Relaxed crystal structures

Mn7SbO8(AsO4) (Imma), relaxed in r2SCAN+U:
{"group": "Imma", "cell": {"a": 6.143, "b": 18.97, "c": 8.797}, "sites": [["Mn", "4c", 0.25, 0.25, 0.25], ["Mn", "8g", 0.25, 0.0935, 0.25], ["Mn", "8h", 0, 0.0736, 0.631], ["Mn", "8h", 0, 0.1664, 0.9749], ["Sb", "4a", 0, 0, 0], ["As", "4e", 0, 0.25, 0.6206], ["O", "8h", 0, 0.0103, 0.225], ["O", "8h", 0, 0.1715, 0.2163], ["O", "8h", 0, 0.1763, 0.7302], ["O", "8i", 0.23, 0.25, 0.5118], ["O", "16j", 0.2223, 0.077, 0.9949]]}

Mn31SbO32 (Cm), relaxed in r2SCAN+U:
{"group": "Cm", "cell": {"a": 12.577, "b": 12.738, "c": 8.954, "beta": 91.02}, "sites": [["Mn", "2a", 0, 0, 0], ["Mn", "2a", 0.0002, 0, 0.5014], ["Mn", "2a", 0.2422, 0, 0.9997], ["Mn", "2a", 0.2489, 0, 0.5], ["Mn", "2a", 0.5016, 0, 0.4956], ["Mn", "2a", 0.7513, 0, 0.5009], ["Mn", "2a", 0.7542, 0, 0.0012], ["Mn", "4b", 0.0014, 0.2491, 0.5003], ["Mn", "4b", 0.0041, 0.2452, 0.0011], ["Mn", "4b", 0.1252, 0.124, 0.2521], ["Mn", "4b", 0.1254, 0.1248, 0.7491], ["Mn", "4b", 0.1263, 0.3743, 0.7492], ["Mn", "4b", 0.1311, 0.3703, 0.2535], ["Mn", "4b", 0.2504, 0.251, 0.5023], ["Mn", "4b", 0.2539, 0.2485, 0.9999], ["Mn", "4b", 0.3719, 0.1287, 0.2581], ["Mn", "4b", 0.3742, 0.1259, 0.7408], ["Mn", "4b", 0.3761, 0.375, 0.7503], ["Mn", "4b", 0.377, 0.3756, 0.2515], ["Sb", "2a", 0.4962, 0, 0.006], ["O", "2a", 0.0005, 0, 0.7508], ["O", "2a", 0.0005, 0, 0.2507], ["O", "2a", 0.25, 0, 0.2511], ["O", "2a", 0.2515, 0, 0.7499], ["O", "2a", 0.4974, 0, 0.2471], ["O", "2a", 0.4991, 0, 0.73], ["O", "2a", 0.7487, 0, 0.7537], ["O", "2a", 0.7503, 0, 0.2487], ["O", "4b", 0.0014, 0.2505, 0.2501], ["O", "4b", 0.0007, 0.2519, 0.7519], ["O", "4b", 0.126, 0.1235, 0.0001], ["O", "4b", 0.1255, 0.1252, 0.5011], ["O", "4b", 0.1267, 0.3747, 0.4983], ["O", "4b", 0.1338, 0.3637, 0.003], ["O", "4b", 0.2522, 0.2491, 0.2519], ["O", "4b", 0.2518, 0.2489, 0.7498], ["O", "4b", 0.3754, 0.1216, 0.0051], ["O", "4b", 0.3752, 0.1257, 0.4981], ["O", "4b", 0.3756, 0.3752, 0.5011], ["O", "4b", 0.3776, 0.3742, 0.0007]]}

Mn35Sb2O40 (P-1), relaxed in r2SCAN+U:
{"group": "P-1", "cell": {"a": 8.931, "b": 8.929, "c": 12.032, "alpha": 68.89, "beta": 80.04, "gamma": 90.49}, "sites": [["Mn", "1d", 0.5, 0, 0], ["Mn", "1c", 0, 0.5, 0], ["Mn", "1e", 0.5, 0.5, 0], ["Sb", "2i", 0.2478, 0.2477, 0.0002], ["O", "2i", 0.2618, 0.0288, 0.0002], ["O", "2i", 0.0289, 0.2616, 0.0002], ["O", "2i", 0.2541, 0.4727, 0.0001], ["O", "2i", 0.4729, 0.2541, 0.0001], ["O", "2i", 0.2057, 0.1594, 0.1844], ["O", "2i", 0.7062, 0.6602, 0.1841], ["O", "2i", 0.9481, 0.8949, 0.2125], ["O", "2i", 0.6978, 0.1459, 0.211], ["O", "2i", 0.1986, 0.6454, 0.2108], ["O", "2i", 0.4509, 0.9019, 0.198], ["O", "2i", 0.9513, 0.4015, 0.1979], ["O", "2i", 0.4518, 0.402, 0.1981], ["Mn", "2i", 0.1936, 0.8924, 0.1943], ["Mn", "2i", 0.9406, 0.145, 0.1939], ["Mn", "2i", 0.199, 0.4127, 0.2008], ["Mn", "2i", 0.4631, 0.1489, 0.2007], ["Mn", "2i", 0.7022, 0.3902, 0.2005], ["Mn", "2i", 0.4402, 0.6523, 0.2001], ["Mn", "2i", 0.7133, 0.9173, 0.1935], ["Mn", "2i", 0.966, 0.6655, 0.193], ["Mn", "2i", 0.9005, 0.8003, 0.4032], ["Mn", "2i", 0.4017, 0.801, 0.3973], ["Mn", "2i", 0.9001, 0.3022, 0.3968], ["Mn", "2i", 0.4014, 0.3016, 0.3992], ["Mn", "2i", 0.1485, 0.0481, 0.4002], ["Mn", "2i", 0.6522, 0.0473, 0.4044], ["Mn", "2i", 0.1492, 0.5514, 0.404], ["Mn", "2i", 0.6512, 0.5516, 0.4005], ["O", "2i", 0.1533, 0.8044, 0.3991], ["O", "2i", 0.6479, 0.797, 0.4003], ["O", "2i", 0.904, 0.0537, 0.3986], ["O", "2i", 0.3969, 0.0511, 0.3994], ["O", "2i", 0.1515, 0.2969, 0.3986], ["O", "2i", 0.6503, 0.3054, 0.3984], ["O", "2i", 0.8967, 0.5478, 0.4005], ["O", "2i", 0.4052, 0.5511, 0.3977]]}

Mn11Sb2O14 (R-3m), relaxed in r2SCAN+U:
{"group": "R-3m", "cell": {"a": 6.269, "c": 31.736}, "sites": [["Mn", "9e", 0.5, 0, 0], ["Mn", "18h", 0.837, 0.163, 0.0728], ["Mn", "6c", 0, 0, 0.4234], ["Sb", "6c", 0, 0, 0.1795], ["O", "6c", 0, 0, 0.2967], ["O", "18h", 0.1766, 0.8234, 0.0449], ["O", "18h", 0.5203, 0.4797, 0.1171]]}

Mn2O(AsO4) (Pnnm), relaxed in r2SCAN+U:
{"group": "Pnnm", "cell": {"a": 8.712, "b": 8.53, "c": 6.009}, "sites": [["Mn", "4e", 0, 0, 0.2405], ["Mn", "4g", 0.3739, 0.1482, 0.5], ["As", "4g", 0.2442, 0.2635, 0], ["O", "4g", 0.4304, 0.3734, 0.5], ["O", "4g", 0.4157, 0.3678, 0], ["O", "4g", 0.1086, 0.404, 0], ["O", "8h", 0.2299, 0.1513, 0.229]]}

Mn4O7 (R-3), relaxed in r2SCAN+U:
{"group": "R-3", "cell": {"a": 7.5, "c": 14.649}, "sites": [["Mn", "18f", 0.7202, 0.5775, -0.0049], ["Mn", "6c", 0, 0, 0.1442], ["O", "18f", 0.5194, 0.6252, 0.933], ["O", "18f", 0.2554, 0.2083, 0.93], ["O", "6c", 0, 0, 0.4015]]}
